Relaxed structures: Fm-3m LiF(100) on R3m InGaZnO4(11-20)

12 cells of LiF(100) on 2 of InGaZnO4(11-20), with [01-1] along [1-100]; the film is strained by +4.9% and −0.8% in the plane and −1.0% along its normal. The learned potential PET-MAD placed the film on the substrate, for up to three pairs of terminations. DFT then relaxed up to 6 Å on each side of the interface, with the rest of the substrate held and the rest of the film rigid, and the same atoms of each slab alone.

The interface (108 F, 22 Ga, 22 In, 108 Li, 88 O and 22 Zn atoms), relaxed in r2SCAN+rVV10:
370
Lattice="5.7329 0 0 -1.911 17.1474 0 0 0 48" pbc="T T F"
O 3.889 4.18 6.633
O 0.067 12.754 6.633
O 0.313 2.14 6.744
O 3.836 7.833 6.663
O 2.224 10.713 6.744
O 0.014 16.407 6.663
O 1.783 5.733 6.777
O 3.694 14.306 6.777
In 1.935 3.436 6.891
Ga 3.629 6.018 6.905
In 3.846 12.01 6.891
Ga -0.193 14.592 6.905
Zn 0.366 0.28 7.002
Zn 2.277 8.854 7.002
O 2.913 2 8.304
In 4.801 3.05 8.305
O 1.027 8.067 8.272
Zn -0.905 8.566 8.286
O -0.908 10.573 8.304
In 0.979 11.623 8.305
O 2.938 16.641 8.272
Zn 1.006 17.14 8.286
Ga 0.924 6.088 8.386
O 4.77 6.097 8.449
O 0.949 14.671 8.449
Ga 2.835 14.662 8.386
O 0.88 4.138 8.618
O 2.791 12.712 8.618
O -0.022 1.939 10.034
O 3.788 4.095 10.028
O 1.916 6.177 10.043
O 3.869 8.072 9.998
O 1.889 10.513 10.034
O -0.034 12.669 10.028
O 3.827 14.751 10.043
O 0.047 16.645 9.998
In 1.912 2.963 10.061
Ga 3.816 6.053 10.065
Zn 1.932 8.552 10.054
In 3.823 11.536 10.061
Ga -0.006 14.627 10.065
Zn -1.89 17.125 10.054
Zn 2.867 0.006 11.69
O 2.867 1.974 11.69
In 4.777 3.033 11.69
O 0.956 4.107 11.69
Ga 0.956 6.055 11.69
O 4.777 6.074 11.69
O 0.956 8.024 11.69
Zn -0.956 8.58 11.69
O -0.956 10.547 11.69
In 0.956 11.607 11.69
O 2.867 12.68 11.69
O 0.955 14.647 11.69
Ga 2.867 14.629 11.69
O 2.867 16.597 11.69
Zn 0 0.006 13.345
O 0 1.974 13.345
In 1.911 3.033 13.345
O 3.822 4.107 13.345
O 1.911 6.074 13.345
Ga 3.822 6.055 13.345
O 3.822 8.024 13.345
Zn 1.911 8.58 13.345
O 1.911 10.547 13.345
In 3.822 11.607 13.345
O 0 12.68 13.345
Ga 0 14.629 13.345
O 3.822 14.647 13.345
O 0 16.597 13.345
Zn 2.867 0.006 15
O 2.867 1.974 15
In 4.777 3.033 15
O 0.956 4.107 15
Ga 0.956 6.055 15
O 4.777 6.074 15
O 0.956 8.024 15
Zn -0.956 8.58 15
O -0.956 10.547 15
In 0.956 11.607 15
O 2.867 12.68 15
O 0.955 14.647 15
Ga 2.867 14.629 15
O 2.867 16.597 15
Zn 0 0.006 16.655
O 0 1.974 16.655
In 1.911 3.033 16.655
O 3.822 4.107 16.655
O 1.911 6.074 16.655
Ga 3.822 6.055 16.655
O 3.822 8.024 16.655
Zn 1.911 8.58 16.655
O 1.911 10.547 16.655
In 3.822 11.607 16.655
O 0 12.68 16.655
Ga 0 14.629 16.655
O 3.822 14.647 16.655
O 0 16.597 16.655
Zn 2.867 0.006 18.31
O 2.867 1.974 18.31
In 4.777 3.033 18.31
O 0.956 4.107 18.31
Ga 0.956 6.055 18.31
O 4.777 6.074 18.31
O 0.956 8.024 18.31
Zn -0.956 8.58 18.31
O -0.956 10.547 18.31
In 0.956 11.607 18.31
O 2.867 12.68 18.31
O 0.955 14.647 18.31
Ga 2.867 14.629 18.31
O 2.867 16.597 18.31
In 1.937 2.963 19.946
Ga 3.827 6.048 19.931
O 1.932 6.169 19.942
Zn 1.945 8.558 19.929
In 3.808 11.537 19.941
Ga -0.008 14.629 19.947
O -0.001 1.952 19.968
O 3.815 4.093 19.989
O 3.871 8.07 20.001
O 1.87 10.51 19.963
O -0.045 12.668 19.967
O 3.824 14.744 19.953
O 0.029 16.649 20
Zn -1.904 17.141 19.951
O 0.944 4.13 21.408
O 2.755 12.692 21.39
O 4.807 6.128 21.526
Ga 0.955 6.068 21.599
O 0.945 14.702 21.564
Ga 2.828 14.655 21.59
Zn 2.863 0.007 21.726
O 2.966 2.02 21.737
In 4.864 3.053 21.701
O 1.069 8.048 21.715
Zn -0.852 8.566 21.676
O -0.975 10.553 21.71
In 0.931 11.598 21.672
O 2.883 16.644 21.704
Zn 2.341 8.836 22.95
Zn 0.24 0.268 23.018
In 2.029 3.42 23.135
Ga 3.683 6.036 23.095
In 3.783 12.01 23.122
Ga -0.161 14.582 23.142
O 0.364 2.127 23.249
O 1.844 5.735 23.192
O 3.714 14.313 23.165
O 2.121 10.666 23.264
O 0.04 12.73 23.277
O -0.07 16.427 23.33
O 4.034 4.244 23.376
O 3.923 7.843 23.352
F 2.412 3.266 25.322
Li 1.672 10.483 25.256
F 3.45 11.967 25.341
F 0.487 14.669 25.316
F 5.484 0.366 25.435
Li 4.445 7.775 25.358
Li -0.568 16.339 25.431
Li 1.03 1.898 25.545
Li 4.411 4.726 25.486
F 0.245 9.055 25.528
F 2.695 0.518 25.65
Li 4.101 1.865 25.594
Li 1.46 4.989 25.625
F 0.049 6.212 25.564
F 3.009 6.178 25.577
F 3.053 9.125 25.633
Li 1.895 13.325 25.638
Li 2.171 16.172 25.623
F -0.277 3.247 25.728
Li 1.559 7.616 25.659
Li -1.024 10.456 25.748
Li -0.918 13.336 25.722
F 0.449 11.855 25.774
F 3.332 14.679 25.756
F 1.412 4.763 27.534
Li 0.019 6.203 27.537
F -0.769 16.186 27.533
Li 5.487 0.441 27.574
Li 2.608 0.484 27.557
F 1.212 1.877 27.561
F 4.074 1.882 27.568
Li -0.142 3.326 27.577
Li 2.716 3.323 27.594
F 4.238 4.745 27.567
Li 3.004 6.225 27.55
F 1.581 7.604 27.56
F 4.453 7.644 27.571
Li 0.251 9.043 27.566
Li 3.077 9.055 27.552
F -1.132 10.483 27.606
F 1.775 10.478 27.649
Li 0.434 11.873 27.627
F -0.938 13.332 27.618
F 1.899 13.313 27.593
Li 0.548 14.762 27.643
Li 3.432 14.762 27.59
F 2.048 16.18 27.581
Li 3.219 11.861 27.661
F 2.604 0.468 29.549
F 5.474 0.461 29.535
Li 1.242 1.895 29.541
Li 4.108 1.893 29.541
F -0.111 3.323 29.54
F 2.748 3.321 29.538
Li 1.413 4.772 29.528
Li 4.276 4.76 29.538
F 0.058 6.179 29.532
F 2.929 6.184 29.54
Li 1.581 7.605 29.54
Li 4.448 7.622 29.537
F 0.231 9.037 29.55
Li -0.804 16.194 29.546
F 3.097 9.035 29.561
Li 1.731 10.444 29.566
Li -1.131 10.452 29.563
F 0.392 11.901 29.575
F 3.264 11.911 29.571
Li -0.971 13.317 29.564
Li 1.897 13.323 29.567
F 0.552 14.764 29.558
F 3.419 14.767 29.551
Li 2.057 16.193 29.551
Li 2.612 0.467 31.517
Li 5.478 0.467 31.517
F 1.258 1.896 31.517
F 4.125 1.896 31.517
Li -0.095 3.325 31.517
Li 2.771 3.325 31.517
F 1.418 4.754 31.517
F 4.284 4.754 31.517
Li 0.064 6.183 31.517
Li 2.93 6.183 31.517
F 1.577 7.612 31.517
F 4.443 7.612 31.517
Li 0.223 9.04 31.517
Li 3.09 9.04 31.517
F -1.131 10.469 31.517
F 1.736 10.469 31.517
Li 0.382 11.898 31.517
Li 3.249 11.898 31.517
F -0.971 13.327 31.517
F 1.895 13.327 31.517
Li 0.542 14.756 31.517
Li 3.408 14.756 31.517
F -0.812 16.185 31.517
F 2.054 16.185 31.517
F 2.612 0.467 33.48
F 5.478 0.467 33.48
Li 1.258 1.896 33.48
Li 4.125 1.896 33.48
F -0.095 3.325 33.48
F 2.771 3.325 33.48
Li 1.418 4.754 33.48
Li 4.284 4.754 33.48
F 0.064 6.183 33.48
F 2.93 6.183 33.48
Li 1.577 7.612 33.48
Li 4.443 7.612 33.48
F 0.223 9.04 33.48
F 3.09 9.04 33.48
Li -1.131 10.469 33.48
Li 1.736 10.469 33.48
F 0.382 11.898 33.48
F 3.249 11.898 33.48
Li -0.971 13.327 33.48
Li 1.895 13.327 33.48
F 0.542 14.756 33.48
F 3.408 14.756 33.48
Li -0.812 16.185 33.48
Li 2.054 16.185 33.48
Li 2.612 0.467 35.444
Li 5.478 0.467 35.444
F 1.258 1.896 35.444
F 4.125 1.896 35.444
Li -0.095 3.325 35.444
Li 2.771 3.325 35.444
F 1.418 4.754 35.444
F 4.284 4.754 35.444
Li 0.064 6.183 35.444
Li 2.93 6.183 35.444
F 1.577 7.612 35.444
F 4.443 7.612 35.444
Li 0.223 9.04 35.444
Li 3.09 9.04 35.444
F -1.131 10.469 35.444
F 1.736 10.469 35.444
Li 0.382 11.898 35.444
Li 3.249 11.898 35.444
F -0.971 13.327 35.444
F 1.895 13.327 35.444
Li 0.542 14.756 35.444
Li 3.408 14.756 35.444
F -0.812 16.185 35.444
F 2.054 16.185 35.444
F 2.612 0.467 37.407
F 5.478 0.467 37.407
Li 1.258 1.896 37.407
Li 4.125 1.896 37.407
F -0.095 3.325 37.407
F 2.771 3.325 37.407
Li 1.418 4.754 37.407
Li 4.284 4.754 37.407
F 0.064 6.183 37.407
F 2.93 6.183 37.407
Li 1.577 7.612 37.407
Li 4.443 7.612 37.407
F 0.223 9.04 37.407
F 3.09 9.04 37.407
Li -1.131 10.469 37.407
Li 1.736 10.469 37.407
F 0.382 11.898 37.407
F 3.249 11.898 37.407
Li -0.971 13.327 37.407
Li 1.895 13.327 37.407
F 0.542 14.756 37.407
F 3.408 14.756 37.407
Li -0.812 16.185 37.407
Li 2.054 16.185 37.407
Li 2.624 0.474 39.383
Li 5.49 0.474 39.383
F 1.257 1.892 39.373
F 4.123 1.892 39.373
Li -0.084 3.332 39.383
Li 2.783 3.332 39.383
F 1.416 4.75 39.373
F 4.283 4.75 39.373
Li 0.076 6.19 39.383
Li 2.942 6.19 39.383
F 1.575 7.608 39.373
F 4.442 7.608 39.373
Li 0.235 9.048 39.383
Li 3.101 9.048 39.383
F -1.132 10.466 39.373
F 1.735 10.466 39.373
Li 0.394 11.906 39.383
Li 3.261 11.906 39.383
F -0.973 13.324 39.373
F 1.894 13.324 39.373
Li 0.553 14.764 39.383
Li 3.42 14.764 39.383
F -0.813 16.182 39.373
F 2.053 16.182 39.373
Li 1.26 1.896 41.301
Li 4.127 1.896 41.301
Li 1.42 4.753 41.301
Li 4.286 4.753 41.301
Li 1.579 7.611 41.301
Li 4.445 7.611 41.301
Li -1.128 10.469 41.301
Li 1.738 10.469 41.301
Li -0.969 13.327 41.301
Li 1.897 13.327 41.301
Li -0.81 16.185 41.301
Li 2.057 16.185 41.301
F 2.615 0.466 41.382
F 5.481 0.466 41.382
F -0.093 3.324 41.382
F 2.774 3.324 41.382
F 0.067 6.181 41.382
F 2.933 6.181 41.382
F 0.226 9.039 41.382
F 3.093 9.039 41.382
F 0.385 11.897 41.382
F 3.252 11.897 41.382
F 0.544 14.755 41.382
F 3.411 14.755 41.382

The strained slab of Fm-3m LiF(100) alone (108 F and 108 Li atoms), relaxed in r2SCAN+rVV10:
216
Lattice="5.7329 0 0 -1.911 17.1474 0 0 0 30.24" pbc="T T F"
F 2.619 0.465 7.234
F 5.485 0.465 7.234
F -0.089 3.323 7.235
F 2.777 3.322 7.235
F 0.07 6.18 7.235
F 2.937 6.18 7.235
F 0.229 9.038 7.235
F 3.096 9.039 7.235
F 0.389 11.896 7.235
F 3.255 11.897 7.235
F 0.549 14.754 7.235
F 3.415 14.754 7.235
Li 1.254 1.883 7.294
Li 4.121 1.884 7.294
Li 1.414 4.741 7.294
Li 4.28 4.742 7.294
Li 1.572 7.598 7.295
Li 4.439 7.599 7.294
Li -1.138 10.455 7.295
Li 1.729 10.456 7.295
Li -0.978 13.313 7.294
Li 1.89 13.314 7.294
Li -0.817 16.171 7.294
Li 2.051 16.173 7.294
Li 2.612 0.46 9.212
Li 5.479 0.46 9.213
F 1.263 1.892 9.226
F 4.129 1.892 9.226
Li -0.095 3.317 9.214
Li 2.772 3.318 9.214
F 1.422 4.75 9.226
F 4.288 4.75 9.226
Li 0.064 6.175 9.214
Li 2.931 6.175 9.214
F 1.581 7.608 9.226
F 4.447 7.608 9.226
Li 0.224 9.034 9.215
Li 3.09 9.033 9.215
F -1.127 10.465 9.226
F 1.74 10.465 9.226
Li 0.383 11.892 9.214
Li 3.25 11.891 9.214
F -0.967 13.323 9.226
F 1.9 13.324 9.226
Li 0.543 14.75 9.213
Li 3.409 14.749 9.214
F -0.807 16.182 9.226
F 2.059 16.182 9.226
F 2.617 0.465 11.191
F 5.482 0.463 11.191
Li 1.257 1.89 11.192
Li 4.121 1.885 11.191
F -0.09 3.322 11.191
F 2.775 3.321 11.191
Li 1.417 4.746 11.192
Li 4.284 4.746 11.192
F 0.068 6.18 11.191
F 2.935 6.179 11.191
Li 1.575 7.604 11.192
Li 4.442 7.604 11.192
F 0.227 9.037 11.191
F 3.094 9.037 11.191
Li -1.132 10.462 11.192
Li 1.735 10.462 11.192
F 0.386 11.895 11.191
F 3.253 11.895 11.191
Li -0.972 13.32 11.192
Li 1.894 13.32 11.192
F 0.546 14.753 11.191
F 3.412 14.753 11.191
Li -0.812 16.178 11.191
Li 2.054 16.178 11.191
Li 2.614 0.463 13.159
Li 5.481 0.463 13.159
F 1.261 1.892 13.159
F 4.127 1.892 13.159
Li -0.093 3.321 13.159
Li 2.774 3.321 13.159
F 1.42 4.75 13.159
F 4.287 4.75 13.159
Li 0.067 6.179 13.159
Li 2.933 6.179 13.159
F 1.579 7.608 13.159
F 4.446 7.608 13.159
Li 0.226 9.037 13.159
Li 3.092 9.037 13.159
F -1.128 10.466 13.159
F 1.739 10.466 13.159
Li 0.385 11.895 13.159
Li 3.251 11.895 13.159
F -0.969 13.324 13.159
F 1.898 13.324 13.159
Li 0.544 14.753 13.159
Li 3.411 14.753 13.159
F -0.809 16.182 13.159
F 2.057 16.182 13.159
F 2.614 0.463 15.122
F 5.481 0.463 15.122
Li 1.261 1.892 15.122
Li 4.127 1.892 15.122
F -0.093 3.321 15.122
F 2.774 3.321 15.122
Li 1.42 4.75 15.122
Li 4.287 4.75 15.122
F 0.067 6.179 15.122
F 2.933 6.179 15.122
Li 1.579 7.608 15.122
Li 4.446 7.608 15.122
F 0.226 9.037 15.122
F 3.092 9.037 15.122
Li -1.128 10.466 15.122
Li 1.739 10.466 15.122
F 0.385 11.895 15.122
F 3.251 11.895 15.122
Li -0.969 13.324 15.122
Li 1.898 13.324 15.122
F 0.544 14.753 15.122
F 3.411 14.753 15.122
Li -0.809 16.182 15.122
Li 2.057 16.182 15.122
Li 2.614 0.463 17.085
Li 5.481 0.463 17.085
F 1.261 1.892 17.085
F 4.127 1.892 17.085
Li -0.093 3.321 17.085
Li 2.774 3.321 17.085
F 1.42 4.75 17.085
F 4.287 4.75 17.085
Li 0.067 6.179 17.085
Li 2.933 6.179 17.085
F 1.579 7.608 17.085
F 4.446 7.608 17.085
Li 0.226 9.037 17.085
Li 3.092 9.037 17.085
F -1.128 10.466 17.085
F 1.739 10.466 17.085
Li 0.385 11.895 17.085
Li 3.251 11.895 17.085
F -0.969 13.324 17.085
F 1.898 13.324 17.085
Li 0.544 14.753 17.085
Li 3.411 14.753 17.085
F -0.809 16.182 17.085
F 2.057 16.182 17.085
F 2.614 0.463 19.049
F 5.481 0.463 19.049
Li 1.261 1.892 19.049
Li 4.127 1.892 19.049
F -0.093 3.321 19.049
F 2.774 3.321 19.049
Li 1.42 4.75 19.049
Li 4.287 4.75 19.049
F 0.067 6.179 19.049
F 2.933 6.179 19.049
Li 1.579 7.608 19.049
Li 4.446 7.608 19.049
F 0.226 9.037 19.049
F 3.092 9.037 19.049
Li -1.128 10.466 19.049
Li 1.739 10.466 19.049
F 0.385 11.895 19.049
F 3.251 11.895 19.049
Li -0.969 13.324 19.049
Li 1.898 13.324 19.049
F 0.544 14.753 19.049
F 3.411 14.753 19.049
Li -0.809 16.182 19.049
Li 2.057 16.182 19.049
Li 2.626 0.471 21.025
Li 5.493 0.471 21.025
F 1.26 1.888 21.015
F 4.126 1.888 21.015
Li -0.081 3.329 21.025
Li 2.785 3.329 21.025
F 1.419 4.746 21.015
F 4.285 4.746 21.015
Li 0.078 6.186 21.025
Li 2.945 6.186 21.025
F 1.578 7.604 21.015
F 4.445 7.604 21.015
Li 0.238 9.044 21.025
Li 3.104 9.044 21.025
F -1.129 10.462 21.015
F 1.737 10.462 21.015
Li 0.397 11.902 21.025
Li 3.263 11.902 21.025
F -0.97 13.32 21.015
F 1.897 13.32 21.015
Li 0.556 14.76 21.025
Li 3.422 14.76 21.025
F -0.811 16.178 21.015
F 2.056 16.178 21.015
Li 1.263 1.892 22.943
Li 4.129 1.892 22.943
Li 1.422 4.75 22.943
Li 4.289 4.75 22.943
Li 1.581 7.608 22.943
Li 4.448 7.608 22.943
Li -1.126 10.466 22.943
Li 1.741 10.466 22.943
Li -0.967 13.323 22.943
Li 1.9 13.323 22.943
Li -0.807 16.181 22.943
Li 2.059 16.181 22.943
F 2.617 0.462 23.023
F 5.484 0.462 23.023
F -0.09 3.32 23.023
F 2.777 3.32 23.023
F 0.069 6.178 23.023
F 2.936 6.178 23.023
F 0.229 9.036 23.023
F 3.095 9.036 23.023
F 0.388 11.893 23.023
F 3.254 11.893 23.023
F 0.547 14.751 23.023
F 3.414 14.751 23.023
